Relaxed point defects in HfTaN3 (Pnma)

Each is one defect in a periodic cell, named by the atoms that it adds and removes. Nearby atoms may have rearranged, and its site needn't be the most stable one. Unless it was free, the lattice is the bulk crystal's, which may come from another functional.

Te in place of one Hf atom (Hf23N72Ta24Te), loosely relaxed in r2SCAN:
120
Lattice="5.7125 -9.2228 0 5.7125 9.2228 0 0 0 12.0294" pbc="T T T"
Ta 4.234 -3.837 0.604
Ta 4.286 -0.791 0.602
Ta 9.962 -0.782 0.598
Ta 4.286 2.326 0.602
Ta 9.961 2.319 0.598
Ta 4.234 5.376 0.604
N 6.434 -6.88 0.716
N 0.721 -0.806 0.712
N 6.427 -3.847 0.769
N 6.45 -0.764 0.771
N 6.45 2.303 0.771
N 6.427 5.386 0.769
N 3.023 -2.289 1.235
N 8.696 -2.335 1.195
N 3.013 0.768 1.239
N 3.023 3.825 1.235
N 8.697 3.871 1.195
N 8.761 0.768 1.251
Te 1.172 0.774 2.257
Hf 6.58 -5.359 2.458
Hf 6.61 -2.301 2.454
Hf 6.649 0.769 2.458
Hf 6.611 3.841 2.454
Hf 6.578 6.901 2.458
N 4.838 -6.782 2.565
N 4.882 -3.828 2.61
N 10.548 -0.904 2.564
N 4.905 -0.763 2.609
N 4.905 2.3 2.609
N 4.882 5.362 2.61
N 7.741 -3.849 3.424
N 2.06 -0.769 3.446
N 7.764 -0.776 3.417
N 2.06 2.304 3.446
N 7.764 2.313 3.417
N 7.74 5.388 3.424
Hf 9.592 0.767 3.504
Hf 3.718 -5.358 3.581
Hf 3.754 -2.3 3.58
Hf 9.432 -2.329 3.58
Hf 3.753 3.836 3.581
Hf 3.825 0.768 3.654
N 5.877 -5.376 4.811
N 5.886 -2.3 4.798
N 5.889 0.768 4.78
N 5.885 3.836 4.797
N 5.878 6.912 4.811
N 5.847 -8.455 4.894
N 9.312 -0.778 5.247
N 9.312 2.315 5.247
N 3.588 -3.827 5.266
N 3.601 -0.767 5.286
N 3.599 2.305 5.287
N 3.588 5.365 5.266
Ta 7.089 -6.925 5.447
Ta 7.102 -3.85 5.43
Ta 1.377 -0.76 5.445
Ta 7.128 -0.768 5.409
Ta 7.127 2.306 5.408
Ta 7.103 5.386 5.429
Ta 4.307 -5.377 6.612
Ta 4.306 -2.301 6.626
Ta 10.018 0.768 6.591
Ta 4.306 3.838 6.627
Ta 4.307 6.914 6.613
Ta 4.314 0.768 6.654
N 7.822 -5.378 6.795
N 2.109 -2.31 6.794
N 7.825 -2.301 6.782
N 2.115 0.768 6.798
N 7.825 0.768 6.771
N 7.825 3.837 6.782
N 5.53 -6.907 7.263
N 5.534 -3.838 7.256
N 5.54 -0.765 7.272
N 5.54 2.302 7.272
N 5.533 5.376 7.257
N 5.529 8.445 7.264
Hf 7.656 -3.839 8.468
Hf 1.948 -0.781 8.459
Hf 7.655 -0.77 8.46
Hf 1.948 2.317 8.46
Hf 7.655 2.307 8.46
Hf 7.656 5.375 8.468
N 3.657 -5.375 8.621
N 3.662 -2.302 8.625
N 9.368 -2.311 8.621
N 3.663 0.769 8.632
N 9.368 0.77 8.615
N 3.662 3.839 8.626
N 6.515 -5.377 9.432
N 6.519 -2.304 9.442
N 0.799 0.768 9.403
N 6.513 0.769 9.447
N 6.519 3.842 9.442
N 6.514 6.915 9.431
Hf 4.785 -6.913 9.572
Hf 4.796 -3.843 9.587
Hf 4.801 -0.772 9.588
Hf 10.497 -0.774 9.57
Hf 4.802 2.307 9.588
Hf 4.796 5.379 9.587
N 2.674 -3.841 10.798
N 8.386 -3.845 10.798
N 2.666 -0.768 10.779
N 8.386 -0.763 10.807
N 2.667 2.305 10.78
N 8.386 2.302 10.807
N 4.961 -5.367 11.265
N 4.968 -2.294 11.28
Ta 1.445 0.767 11.328
N 4.952 0.768 11.293
N 10.686 0.768 11.269
N 4.968 3.83 11.281
N 4.96 6.902 11.264
Ta 7.151 -5.372 11.425
Ta 1.437 -2.316 11.424
Ta 7.159 0.768 11.429
Ta 7.165 3.845 11.449
Ta 7.165 -2.308 11.45
